Relaxed structures from a DFT study of the etch step (*O)SiF3 + HF(g) → *OH + SiF4(g) (HF breaking the last Si-O back bond, with a neighbouring group of the surface as the proton's relay; once the site has reacted with 1 HF) on amorphous SiO2 with 4.1 OH per nm²

They can include metastable forms and reference structures, such as a clean host or a free molecule. Learned potentials proposed many of the starting structures, and made any amorphous part.

A slab (F4H12O58Si29), relaxed in r2SCAN+rVV10 with the first 34 atoms held:
103
Lattice="12.0481 0 0 -0.1842 12.0409 0 0 0 27.5" pbc="T T F"
H 6.495 8.504 6
H 1.397 2.37 6.221
H 5.891 4.253 6.189
H 11.44 11.547 6.235
O 0.269 11.591 6.618
O 0.771 2.226 6.933
O 8.161 3.645 7.092
H 10.633 4.226 7.212
Si 6.606 3.958 7.436
Si 6.571 8.685 7.449
Si 0.771 0.764 7.654
O 7.192 10.182 7.743
H 2.94 4.14 7.884
Si 9.444 3.98 8.027
O 5.941 2.668 8.148
O 7.549 7.546 8.092
O 5.076 8.57 8.086
O 2.237 0.405 8.21
O 6.488 5.182 8.481
O 9.145 0.083 8.704
O 11.695 0.874 8.784
O 9.067 5.368 8.81
O 3.884 10.753 8.875
O 9.703 2.679 8.951
Si 7.654 6.183 8.968
Si 7.948 10.878 9
Si 3.326 0.06 9.347
Si 10.2 1.178 9.301
Si 4.285 9.267 9.312
O 8.806 9.659 9.647
O 2.968 8.441 9.835
O 6.863 11.426 10.101
O 5.329 9.28 10.562
O 2.308 11.819 10.685
Si 3.016 4.295 9.33
O 3.008 5.889 9.476
O 4.472 1.164 9.66
Si 5.36 2.515 9.658
O 4.387 3.748 9.99
O 1.811 3.57 10.138
O 7.295 6.464 10.505
Si 2.835 7.026 10.579
O 6.557 2.629 10.761
O 10.353 1.111 10.902
Si 9.161 9.465 11.23
O 1.385 6.787 11.276
O 10.641 9.991 11.533
O 11.743 3.298 11.55
O 4.108 7.048 11.597
Si 1.315 3.309 11.662
O 8.985 7.948 11.742
Si 7.093 11.511 11.716
O 9.069 3.214 11.779
Si 10.482 2.368 11.92
Si 4.975 8.396 11.925
O 7.989 0.88 12.026
Si 7.628 2.447 11.954
Si 7.653 7.045 11.965
Si 1.985 0.274 12.132
O 8.11 10.332 12.104
O 1.939 1.907 12.214
O 0.308 11.775 12.336
O 6.398 7.918 12.53
O 1.744 4.573 12.613
Si 1.189 6.106 12.744
H 8.567 5.182 12.776
Si 11.4 10.585 12.83
O 5.847 11.445 12.751
O 4.051 9.282 12.905
O 7.935 5.865 13.032
O 2.726 11.605 13.253
O 10.745 1.838 13.407
O 7.117 2.85 13.439
O 11.744 6.06 13.404
O 0.198 9.334 13.411
O 1.954 7.188 13.699
O 10.357 11.261 13.882
Si 3.375 10.301 13.972
Si 1.158 8.454 14.381
Si 5.915 11.469 14.414
Si 10.305 0.714 14.496
H 7.421 9.809 14.647
O 8.768 1.112 14.821
Si 7.417 1.979 14.79
F 7.971 8.076 14.834
O 2.299 9.483 14.879
O 4.53 10.843 14.947
O 6.191 0.95 14.964
Si 11.495 6.304 15.018
O 7.196 10.685 14.972
O 9.892 6.383 15.229
O 0.163 7.715 15.44
O 11.205 0.794 15.827
Si 8.549 6.98 15.801
O 0.042 5.104 15.902
O 7.58 3.046 16.026
H 7.144 3.903 15.956
F 7.456 5.863 15.987
H 11.473 4.42 16.192
H 11.026 1.544 16.405
H 9.065 3.224 16.483
F 10.009 3.304 16.691
F 8.749 7.652 17.196

A slab (F4H12O58Si29), relaxed in r2SCAN+rVV10 with the first 34 atoms held:
103
Lattice="12.0481 0 0 -0.1842 12.0409 0 0 0 27.5" pbc="T T F"
H 6.495 8.504 6
H 1.397 2.37 6.221
H 5.891 4.253 6.189
H 11.44 11.547 6.235
O 0.269 11.591 6.618
O 0.771 2.226 6.933
O 8.161 3.645 7.092
H 10.633 4.226 7.212
Si 6.606 3.958 7.436
Si 6.571 8.685 7.449
Si 0.771 0.764 7.654
O 7.192 10.182 7.743
H 2.94 4.14 7.884
Si 9.444 3.98 8.027
O 5.941 2.668 8.148
O 7.549 7.546 8.092
O 5.076 8.57 8.086
O 2.237 0.405 8.21
O 6.488 5.182 8.481
O 9.145 0.083 8.704
O 11.695 0.874 8.784
O 9.067 5.368 8.81
O 3.884 10.753 8.875
O 9.703 2.679 8.951
Si 7.654 6.183 8.968
Si 7.948 10.878 9
Si 3.326 0.06 9.347
Si 10.2 1.178 9.301
Si 4.285 9.267 9.312
O 8.806 9.659 9.647
O 2.968 8.441 9.835
O 6.863 11.426 10.101
O 5.329 9.28 10.562
O 2.308 11.819 10.685
Si 3.014 4.295 9.33
O 3.004 5.889 9.476
O 4.472 1.164 9.661
Si 5.36 2.516 9.659
O 4.386 3.749 9.989
O 1.81 3.572 10.14
O 7.295 6.467 10.505
Si 2.835 7.026 10.58
O 6.553 2.633 10.767
O 10.349 1.107 10.902
Si 9.163 9.464 11.23
O 1.386 6.788 11.28
O 11.74 3.293 11.549
O 10.646 9.985 11.529
O 4.109 7.046 11.596
Si 1.312 3.309 11.663
O 8.983 7.949 11.747
Si 7.093 11.508 11.715
O 9.068 3.211 11.779
Si 10.479 2.364 11.919
Si 4.971 8.397 11.924
O 7.981 0.881 12.031
Si 7.626 2.449 11.959
Si 7.647 7.049 11.966
Si 1.986 0.275 12.132
O 8.118 10.337 12.101
O 1.939 1.908 12.214
O 0.31 11.774 12.333
O 6.395 7.926 12.53
O 1.734 4.572 12.618
Si 1.186 6.107 12.748
O 5.845 11.431 12.747
H 8.565 5.198 12.8
Si 11.406 10.58 12.825
O 4.04 9.281 12.898
O 7.915 5.871 13.039
O 2.727 11.608 13.255
O 10.742 1.833 13.406
O 7.127 2.852 13.449
O 11.738 6.071 13.403
O 0.208 9.331 13.402
O 1.957 7.183 13.704
O 10.364 11.252 13.88
Si 3.373 10.3 13.97
Si 1.162 8.454 14.381
Si 5.917 11.456 14.408
Si 10.308 0.705 14.494
H 7.375 9.771 14.705
O 8.769 1.095 14.819
Si 7.42 1.963 14.791
O 2.3 9.484 14.881
O 4.534 10.83 14.945
O 6.191 0.938 14.952
Si 11.463 6.335 15.009
F 7.781 8.02 14.975
O 7.203 10.679 14.965
O 9.857 6.482 15.169
O 0.164 7.724 15.442
O 11.209 0.788 15.824
O -0.052 5.128 15.919
Si 8.517 6.947 15.856
O 7.577 3.006 16.048
H 7.144 3.866 15.995
F 7.513 5.752 16.064
H 11.37 4.441 16.182
H 11.028 1.536 16.404
H 9.046 3.197 16.492
F 9.993 3.291 16.691
F 8.761 7.576 17.264

A slab (F4H12O58Si29), relaxed in r2SCAN+rVV10 with the first 34 atoms held:
103
Lattice="12.0481 0 0 -0.1842 12.0409 0 0 0 27.5" pbc="T T F"
H 6.495 8.504 6
H 1.397 2.37 6.221
H 5.891 4.253 6.189
H 11.44 11.547 6.235
O 0.269 11.591 6.618
O 0.771 2.226 6.933
O 8.161 3.645 7.092
H 10.633 4.226 7.212
Si 6.606 3.958 7.436
Si 6.571 8.685 7.449
Si 0.771 0.764 7.654
O 7.192 10.182 7.743
H 2.94 4.14 7.884
Si 9.444 3.98 8.027
O 5.941 2.668 8.148
O 7.549 7.546 8.092
O 5.076 8.57 8.086
O 2.237 0.405 8.21
O 6.488 5.182 8.481
O 9.145 0.083 8.704
O 11.695 0.874 8.784
O 9.067 5.368 8.81
O 3.884 10.753 8.875
O 9.703 2.679 8.951
Si 7.654 6.183 8.968
Si 7.948 10.878 9
Si 3.326 0.06 9.347
Si 10.2 1.178 9.301
Si 4.285 9.267 9.312
O 8.806 9.659 9.647
O 2.968 8.441 9.835
O 6.863 11.426 10.101
O 5.329 9.28 10.562
O 2.308 11.819 10.685
Si 3.022 4.294 9.333
O 3.009 5.888 9.485
O 4.471 1.164 9.66
Si 5.368 2.512 9.664
O 4.391 3.746 9.99
O 1.815 3.581 10.153
O 7.279 6.444 10.505
Si 2.847 7.029 10.585
O 6.553 2.618 10.778
O 10.363 1.112 10.901
Si 9.169 9.459 11.223
O 1.39 6.791 11.285
O 11.733 3.305 11.546
O 10.649 9.981 11.539
O 4.115 7.052 11.604
Si 1.303 3.304 11.665
O 8.996 7.931 11.675
Si 7.1 11.51 11.711
O 9.059 3.21 11.789
Si 10.471 2.37 11.92
Si 4.993 8.398 11.932
O 8.009 0.871 12.01
Si 7.62 2.434 11.983
Si 7.666 7.04 11.952
Si 1.99 0.267 12.137
O 8.125 10.333 12.107
O 1.924 1.903 12.22
O 0.319 11.754 12.353
O 6.422 7.925 12.524
O 1.713 4.567 12.64
Si 1.18 6.108 12.743
O 5.862 11.437 12.749
H 8.567 5.175 12.792
Si 11.395 10.576 12.841
O 4.055 9.279 12.905
O 7.981 5.898 13.042
O 2.739 11.604 13.254
O 10.756 1.842 13.405
O 11.732 6.067 13.426
O 0.18 9.316 13.436
O 7.119 2.813 13.466
O 1.946 7.17 13.72
O 10.349 11.26 13.884
Si 3.394 10.302 13.976
Si 1.17 8.46 14.389
F 8.937 8.559 14.409
H 7.864 10.295 14.353
Si 5.931 11.437 14.414
Si 10.301 0.722 14.494
O 8.757 1.072 14.797
Si 7.404 1.975 14.855
O 2.309 9.484 14.879
O 7.123 10.491 14.935
O 6.196 0.907 14.971
Si 11.477 6.343 15.022
O 4.538 10.834 14.96
O 9.91 6.393 15.369
O 0.195 7.711 15.475
Si 8.812 7.542 15.604
F 7.377 6.955 15.693
O 11.214 0.801 15.818
O -0.063 5.058 15.915
H 0.875 4.872 16.003
O 7.413 2.987 16.1
H 11.04 1.563 16.384
H 8.27 3.261 16.444
H 10.936 3.99 16.414
F 10.292 3.326 16.676
F 9.122 8.313 16.926

A slab (F4H12O58Si29), relaxed in r2SCAN+rVV10 with the first 34 atoms held:
103
Lattice="12.0481 0 0 -0.1842 12.0409 0 0 0 27.5" pbc="T T F"
H 6.495 8.504 6
H 1.397 2.37 6.221
H 5.891 4.253 6.189
H 11.44 11.547 6.235
O 0.269 11.591 6.618
O 0.771 2.226 6.933
O 8.161 3.645 7.092
H 10.633 4.226 7.212
Si 6.606 3.958 7.436
Si 6.571 8.685 7.449
Si 0.771 0.764 7.654
O 7.192 10.182 7.743
H 2.94 4.14 7.884
Si 9.444 3.98 8.027
O 5.941 2.668 8.148
O 7.549 7.546 8.092
O 5.076 8.57 8.086
O 2.237 0.405 8.21
O 6.488 5.182 8.481
O 9.145 0.083 8.704
O 11.695 0.874 8.784
O 9.067 5.368 8.81
O 3.884 10.753 8.875
O 9.703 2.679 8.951
Si 7.654 6.183 8.968
Si 7.948 10.878 9
Si 3.326 0.06 9.347
Si 10.2 1.178 9.301
Si 4.285 9.267 9.312
O 8.806 9.659 9.647
O 2.968 8.441 9.835
O 6.863 11.426 10.101
O 5.329 9.28 10.562
O 2.308 11.819 10.685
Si 3.017 4.298 9.331
O 3.019 5.893 9.465
O 4.47 1.164 9.658
Si 5.362 2.513 9.663
O 4.385 3.745 9.989
O 1.808 3.6 10.155
O 7.288 6.465 10.504
Si 2.844 7.024 10.573
O 6.539 2.618 10.788
O 10.339 1.106 10.902
Si 9.166 9.459 11.229
O 1.389 6.788 11.261
O 11.716 3.299 11.525
O 10.646 9.982 11.543
O 4.117 7.04 11.591
Si 1.284 3.319 11.664
O 8.982 7.942 11.742
Si 7.095 11.499 11.714
O 9.042 3.211 11.778
Si 10.456 2.372 11.912
Si 4.973 8.396 11.92
O 7.975 0.87 12.046
Si 7.608 2.436 11.991
Si 7.645 7.045 11.964
Si 1.984 0.28 12.132
O 8.122 10.33 12.097
O 1.918 1.916 12.21
O 0.312 11.77 12.345
O 6.4 7.936 12.531
O 1.664 4.584 12.642
Si 1.154 6.133 12.731
O 5.84 11.393 12.733
H 8.489 5.149 12.775
Si 11.392 10.592 12.842
O 4.018 9.272 12.878
O 7.899 5.866 13.038
O 11.685 6.17 13.347
O 2.736 11.62 13.255
O 10.732 1.85 13.398
O 0.19 9.339 13.433
O 7.129 2.839 13.482
O 1.944 7.192 13.69
O 10.35 11.272 13.892
Si 3.383 10.304 13.956
Si 1.177 8.471 14.381
Si 5.939 11.408 14.393
Si 10.292 0.733 14.493
H 7.293 9.665 14.651
O 8.766 1.119 14.845
O 6.207 0.87 14.946
Si 7.384 1.969 14.858
Si 11.311 6.524 14.902
O 9.778 7.057 14.935
O 2.311 9.496 14.88
O 7.219 10.585 14.916
O 4.554 10.786 14.937
F 7.314 7.817 15.215
O 0.21 7.731 15.469
O 11.247 0.828 15.792
O 11.435 5.163 15.76
Si 8.504 7.041 15.876
O 7.291 2.92 16.145
H 7.458 3.861 16.06
H 11.303 1.679 16.24
F 8.004 5.586 16.199
H 11.76 5.14 16.661
F 8.807 7.712 17.257
F 11.54 2.986 17.707
H 11.551 2.451 18.462

A slab (H12O58Si28), relaxed in r2SCAN+rVV10 with the first 34 atoms held:
98
Lattice="12.0481 0 0 -0.1842 12.0409 0 0 0 27.5" pbc="T T F"
H 6.495 8.504 6
H 1.397 2.37 6.221
H 5.891 4.253 6.189
H 11.44 11.547 6.235
O 0.269 11.591 6.618
O 0.771 2.226 6.933
O 8.161 3.645 7.092
H 10.633 4.226 7.212
Si 6.606 3.958 7.436
Si 6.571 8.685 7.449
Si 0.771 0.764 7.654
O 7.192 10.182 7.743
H 2.94 4.14 7.884
Si 9.444 3.98 8.027
O 5.941 2.668 8.148
O 7.549 7.546 8.092
O 5.076 8.57 8.086
O 2.237 0.405 8.21
O 6.488 5.182 8.481
O 9.145 0.083 8.704
O 11.695 0.874 8.784
O 9.067 5.368 8.81
O 3.884 10.753 8.875
O 9.703 2.679 8.951
Si 7.654 6.183 8.968
Si 7.948 10.878 9
Si 3.326 0.06 9.347
Si 10.2 1.178 9.301
Si 4.285 9.267 9.312
O 8.806 9.659 9.647
O 2.968 8.441 9.835
O 6.863 11.426 10.101
O 5.329 9.28 10.562
O 2.308 11.819 10.685
Si 3.018 4.304 9.333
O 3.03 5.897 9.474
O 4.473 1.162 9.658
Si 5.36 2.512 9.661
O 4.387 3.745 9.99
O 1.809 3.607 10.158
O 7.289 6.446 10.509
Si 2.846 7.027 10.585
O 6.54 2.613 10.786
O 10.339 1.112 10.902
Si 9.177 9.467 11.222
O 1.398 6.788 11.275
O 11.723 3.297 11.531
O 10.657 9.996 11.512
O 4.122 7.05 11.6
Si 1.293 3.327 11.671
O 8.987 7.949 11.716
Si 7.098 11.501 11.709
O 9.042 3.216 11.778
Si 10.46 2.377 11.911
Si 4.977 8.404 11.932
O 7.994 0.865 12.034
Si 7.613 2.428 11.982
Si 7.652 7.058 11.95
Si 1.987 0.289 12.132
O 8.137 10.339 12.107
O 1.938 1.925 12.21
O 0.299 11.814 12.33
O 6.409 7.93 12.531
O 1.668 4.587 12.65
H 8.486 5.132 12.726
Si 1.142 6.136 12.748
O 5.856 11.404 12.736
Si 11.414 10.598 12.807
O 4.034 9.285 12.895
O 7.97 5.89 13.036
O 11.667 6.17 13.318
O 2.72 11.612 13.257
O 10.72 1.853 13.401
O 0.252 9.367 13.357
O 7.135 2.805 13.48
O 1.931 7.188 13.715
O 10.346 11.255 13.859
Si 3.373 10.304 13.975
H 8.985 6.742 14.344
Si 1.155 8.476 14.375
H 7.907 10.26 14.374
Si 5.943 11.375 14.397
Si 10.321 0.713 14.481
Si 7.426 1.934 14.849
Si 11.149 6.628 14.821
O 9.674 7.27 14.779
O 8.79 1.059 14.866
O 2.3 9.491 14.89
O 7.118 10.402 14.906
O 4.539 10.816 14.949
O 6.239 0.847 14.953
O 0.103 7.796 15.404
O 11.246 5.271 15.712
O 11.301 0.76 15.761
O 7.484 2.958 16.094
H 6.915 3.728 16.065
H 11.315 1.549 16.305
H 10.876 5.306 16.596

A slab (H12O58Si28), relaxed in r2SCAN+rVV10 with the first 34 atoms held:
98
Lattice="12.0481 0 0 -0.1842 12.0409 0 0 0 27.5" pbc="T T F"
H 6.495 8.504 6
H 1.397 2.37 6.221
H 5.891 4.253 6.189
H 11.44 11.547 6.235
O 0.269 11.591 6.618
O 0.771 2.226 6.933
O 8.161 3.645 7.092
H 10.633 4.226 7.212
Si 6.606 3.958 7.436
Si 6.571 8.685 7.449
Si 0.771 0.764 7.654
O 7.192 10.182 7.743
H 2.94 4.14 7.884
Si 9.444 3.98 8.027
O 5.941 2.668 8.148
O 7.549 7.546 8.092
O 5.076 8.57 8.086
O 2.237 0.405 8.21
O 6.488 5.182 8.481
O 9.145 0.083 8.704
O 11.695 0.874 8.784
O 9.067 5.368 8.81
O 3.884 10.753 8.875
O 9.703 2.679 8.951
Si 7.654 6.183 8.968
Si 7.948 10.878 9
Si 3.326 0.06 9.347
Si 10.2 1.178 9.301
Si 4.285 9.267 9.312
O 8.806 9.659 9.647
O 2.968 8.441 9.835
O 6.863 11.426 10.101
O 5.329 9.28 10.562
O 2.308 11.819 10.685
Si 3.017 4.304 9.331
O 3.029 5.898 9.471
O 4.473 1.162 9.658
Si 5.358 2.514 9.66
O 4.384 3.746 9.989
O 1.806 3.602 10.148
O 7.3 6.456 10.509
Si 2.844 7.026 10.583
O 6.541 2.621 10.78
O 10.344 1.119 10.903
Si 9.173 9.478 11.226
O 1.393 6.786 11.269
O 11.728 3.304 11.533
O 10.647 10.02 11.517
O 4.12 7.049 11.598
Si 1.301 3.329 11.666
O 8.992 7.962 11.735
Si 7.092 11.51 11.709
O 9.041 3.224 11.776
Si 10.462 2.388 11.907
Si 4.98 8.4 11.932
O 7.999 0.872 12.016
Si 7.612 2.431 11.975
Si 7.662 7.059 11.954
Si 1.989 0.291 12.131
O 8.127 10.345 12.112
O 1.943 1.927 12.205
O 0.297 11.823 12.334
O 6.411 7.921 12.532
O 1.687 4.587 12.638
H 8.484 5.108 12.658
Si 1.144 6.13 12.744
O 5.851 11.427 12.738
Si 11.412 10.61 12.814
O 4.041 9.284 12.897
O 8.006 5.872 13.012
O 11.677 6.148 13.331
O 2.719 11.609 13.254
O 10.717 1.876 13.404
O 0.236 9.372 13.363
O 7.125 2.803 13.47
O 1.93 7.194 13.701
O 10.356 11.268 13.88
Si 3.368 10.299 13.973
H 9.081 6.48 14.341
Si 1.143 8.47 14.371
H 7.887 10.289 14.354
Si 5.928 11.392 14.401
Si 10.308 0.74 14.477
O 8.757 1.022 14.822
Si 7.414 1.933 14.841
Si 11.264 6.493 14.911
O 2.288 9.491 14.882
O 7.109 10.421 14.903
O 4.528 10.818 14.95
O 6.214 0.863 14.963
O 9.702 6.855 14.987
O 0.103 7.788 15.405
O 11.267 0.996 15.751
H 11.189 4.487 15.946
O 11.729 5.276 15.869
O 7.525 2.955 16.08
H 6.986 3.748 16.077
H 11.259 0.385 16.488

A slab (H12O58Si28), relaxed in r2SCAN+rVV10 with the first 34 atoms held:
98
Lattice="12.0481 0 0 -0.1842 12.0409 0 0 0 27.5" pbc="T T F"
H 6.495 8.504 6
H 1.397 2.37 6.221
H 5.891 4.253 6.189
H 11.44 11.547 6.235
O 0.269 11.591 6.618
O 0.771 2.226 6.933
O 8.161 3.645 7.092
H 10.633 4.226 7.212
Si 6.606 3.958 7.436
Si 6.571 8.685 7.449
Si 0.771 0.764 7.654
O 7.192 10.182 7.743
H 2.94 4.14 7.884
Si 9.444 3.98 8.027
O 5.941 2.668 8.148
O 7.549 7.546 8.092
O 5.076 8.57 8.086
O 2.237 0.405 8.21
O 6.488 5.182 8.481
O 9.145 0.083 8.704
O 11.695 0.874 8.784
O 9.067 5.368 8.81
O 3.884 10.753 8.875
O 9.703 2.679 8.951
Si 7.654 6.183 8.968
Si 7.948 10.878 9
Si 3.326 0.06 9.347
Si 10.2 1.178 9.301
Si 4.285 9.267 9.312
O 8.806 9.659 9.647
O 2.968 8.441 9.835
O 6.863 11.426 10.101
O 5.329 9.28 10.562
O 2.308 11.819 10.685
Si 3.019 4.304 9.333
O 3.029 5.898 9.474
O 4.472 1.162 9.658
Si 5.361 2.512 9.662
O 4.387 3.746 9.99
O 1.81 3.607 10.157
O 7.288 6.443 10.51
Si 2.845 7.027 10.586
O 6.54 2.612 10.788
O 10.339 1.112 10.902
Si 9.178 9.466 11.222
O 1.396 6.789 11.276
O 11.722 3.298 11.525
O 10.657 9.995 11.516
O 4.12 7.05 11.601
Si 1.292 3.328 11.67
O 8.986 7.947 11.711
Si 7.099 11.5 11.709
O 9.04 3.215 11.776
Si 10.46 2.379 11.908
Si 4.976 8.405 11.931
O 7.993 0.864 12.036
Si 7.613 2.427 11.983
Si 7.65 7.059 11.95
Si 1.987 0.289 12.132
O 8.138 10.338 12.108
O 1.936 1.926 12.209
O 0.299 11.813 12.33
O 6.408 7.933 12.53
O 1.665 4.587 12.651
H 8.484 5.139 12.744
O 5.856 11.4 12.734
Si 1.14 6.137 12.75
Si 11.414 10.599 12.811
O 4.032 9.286 12.893
O 7.966 5.899 13.044
O 11.666 6.17 13.323
O 2.721 11.615 13.258
O 10.723 1.858 13.398
O 0.252 9.368 13.36
O 7.135 2.804 13.482
O 1.931 7.189 13.715
O 10.349 11.259 13.863
Si 3.373 10.305 13.974
H 8.981 6.791 14.34
Si 1.158 8.478 14.377
H 7.901 10.236 14.362
Si 5.946 11.368 14.395
Si 10.327 0.719 14.48
Si 7.427 1.931 14.85
Si 11.141 6.645 14.819
O 9.681 7.32 14.755
O 8.796 1.066 14.868
O 2.303 9.493 14.891
O 7.12 10.392 14.901
O 4.541 10.812 14.949
O 6.243 0.839 14.951
O 0.107 7.799 15.408
O 11.202 5.293 15.72
O 11.31 0.777 15.757
O 7.474 2.95 16.099
H 6.836 3.666 16.114
H 11.355 1.59 16.264
H 10.86 5.355 16.613

A slab (H12O58Si28), relaxed in r2SCAN+rVV10 with the first 34 atoms held:
98
Lattice="12.0481 0 0 -0.1842 12.0409 0 0 0 27.5" pbc="T T F"
H 6.495 8.504 6
H 1.397 2.37 6.221
H 5.891 4.253 6.189
H 11.44 11.547 6.236
O 0.269 11.59 6.618
O 0.771 2.226 6.933
O 8.161 3.645 7.092
H 10.634 4.226 7.212
Si 6.606 3.958 7.436
Si 6.571 8.685 7.449
Si 0.771 0.764 7.654
O 7.192 10.182 7.744
H 2.94 4.14 7.884
Si 9.444 3.98 8.027
O 5.941 2.668 8.148
O 7.549 7.546 8.092
O 5.076 8.57 8.086
O 2.237 0.405 8.21
O 6.488 5.182 8.481
O 9.145 0.083 8.704
O 11.695 0.874 8.784
O 9.067 5.368 8.81
O 3.884 10.753 8.875
O 9.703 2.679 8.951
Si 7.654 6.183 8.968
Si 7.948 10.878 9
Si 3.326 0.06 9.346
Si 10.2 1.178 9.301
Si 4.285 9.267 9.312
O 8.806 9.659 9.647
O 2.968 8.441 9.835
O 6.863 11.426 10.101
O 5.329 9.28 10.562
O 2.308 11.819 10.685
Si 3.018 4.303 9.332
O 3.027 5.897 9.474
O 4.472 1.162 9.658
Si 5.36 2.513 9.661
O 4.387 3.746 9.99
O 1.809 3.603 10.154
O 7.291 6.447 10.509
Si 2.845 7.027 10.585
O 6.54 2.615 10.785
O 10.341 1.114 10.902
Si 9.176 9.47 11.224
O 1.396 6.789 11.277
O 11.725 3.3 11.527
O 10.653 10.001 11.52
O 4.12 7.05 11.601
Si 1.295 3.326 11.668
O 8.987 7.952 11.718
Si 7.097 11.504 11.709
O 9.041 3.219 11.774
Si 10.46 2.382 11.907
Si 4.978 8.403 11.932
O 7.994 0.868 12.032
Si 7.613 2.43 11.98
Si 7.653 7.059 11.951
Si 1.988 0.287 12.132
O 8.135 10.342 12.108
O 1.936 1.924 12.21
O 0.3 11.81 12.335
O 6.409 7.928 12.531
O 1.676 4.585 12.646
H 8.485 5.13 12.721
Si 1.146 6.132 12.75
O 5.855 11.409 12.735
Si 11.412 10.599 12.817
O 4.035 9.284 12.896
O 7.974 5.89 13.035
O 11.675 6.153 13.33
O 2.722 11.612 13.257
O 10.72 1.861 13.397
O 0.242 9.364 13.368
O 7.135 2.809 13.477
O 1.933 7.189 13.713
O 10.351 11.262 13.872
Si 3.373 10.302 13.975
H 8.997 6.718 14.347
Si 1.154 8.473 14.38
H 7.912 10.278 14.381
Si 5.942 11.381 14.397
Si 10.323 0.725 14.482
Si 7.425 1.938 14.846
Si 11.161 6.608 14.835
O 9.682 7.24 14.797
O 8.788 1.062 14.86
O 2.3 9.489 14.889
O 7.117 10.407 14.906
O 4.539 10.816 14.949
O 6.237 0.853 14.952
O 0.111 7.783 15.412
O 11.266 5.253 15.73
O 11.302 0.8 15.763
O 7.487 2.963 16.09
H 6.912 3.73 16.066
H 11.36 1.63 16.239
H 10.879 5.287 16.607

A slab (H12O58Si28), relaxed in r2SCAN+rVV10 with the first 34 atoms held:
98
Lattice="12.0481 0 0 -0.1842 12.0409 0 0 0 27.5" pbc="T T F"
H 6.495 8.504 6
H 1.397 2.37 6.221
H 5.891 4.253 6.189
H 11.44 11.547 6.235
O 0.269 11.591 6.618
O 0.771 2.226 6.933
O 8.161 3.645 7.092
H 10.633 4.226 7.212
Si 6.606 3.958 7.436
Si 6.571 8.685 7.449
Si 0.771 0.764 7.654
O 7.192 10.182 7.743
H 2.94 4.14 7.884
Si 9.444 3.98 8.027
O 5.941 2.668 8.148
O 7.549 7.546 8.092
O 5.076 8.57 8.086
O 2.237 0.405 8.21
O 6.488 5.182 8.481
O 9.145 0.083 8.704
O 11.695 0.874 8.784
O 9.067 5.368 8.81
O 3.884 10.753 8.875
O 9.703 2.679 8.951
Si 7.654 6.183 8.968
Si 7.948 10.878 9
Si 3.326 0.06 9.347
Si 10.2 1.178 9.301
Si 4.285 9.267 9.312
O 8.806 9.659 9.647
O 2.968 8.441 9.835
O 6.863 11.426 10.101
O 5.329 9.28 10.562
O 2.308 11.819 10.685
Si 3.021 4.307 9.337
O 3.038 5.901 9.475
O 4.472 1.16 9.657
Si 5.363 2.509 9.662
O 4.386 3.739 9.992
O 1.808 3.636 10.179
O 7.263 6.454 10.501
Si 2.85 7.029 10.587
O 6.538 2.593 10.793
O 10.327 1.088 10.9
Si 9.172 9.439 11.216
O 1.396 6.803 11.27
O 11.697 3.274 11.506
O 10.65 9.974 11.522
O 4.125 7.048 11.603
Si 1.261 3.338 11.676
O 8.989 7.913 11.669
Si 7.102 11.482 11.711
O 9.035 3.186 11.801
Si 10.45 2.347 11.914
Si 4.99 8.397 11.929
O 7.995 0.843 12.05
Si 7.604 2.405 11.995
Si 7.66 7.024 11.958
Si 1.982 0.299 12.125
O 8.122 10.301 12.101
O 1.923 1.938 12.213
O 0.293 11.817 12.305
O 6.423 7.93 12.54
O 1.553 4.607 12.676
H 8.539 5.133 12.748
Si 1.08 6.175 12.739
O 5.853 11.391 12.737
Si 11.427 10.594 12.792
O 4.043 9.281 12.893
O 7.941 5.842 13.014
O 11.588 6.327 13.26
O 0.288 9.378 13.346
O 2.708 11.613 13.254
O 10.747 1.812 13.394
O 7.11 2.766 13.492
O 1.916 7.173 13.723
O 10.381 11.223 13.885
Si 3.378 10.307 13.962
H 7.442 9.721 14.263
Si 1.177 8.481 14.376
Si 5.954 11.363 14.396
Si 10.338 0.691 14.491
O 9.688 7.919 14.47
Si 10.961 6.923 14.669
H 9.829 8.822 14.772
O 8.823 1.079 14.888
Si 7.443 1.921 14.865
O 2.323 9.486 14.895
O 7.189 10.431 14.861
O 4.539 10.819 14.94
O 6.285 0.804 15.005
O 0.093 7.825 15.396
O 10.537 5.616 15.518
O 11.314 0.748 15.776
H 6.872 3.707 16.05
O 7.475 2.963 16.098
H 9.766 5.683 16.084
H 11.27 1.521 16.343
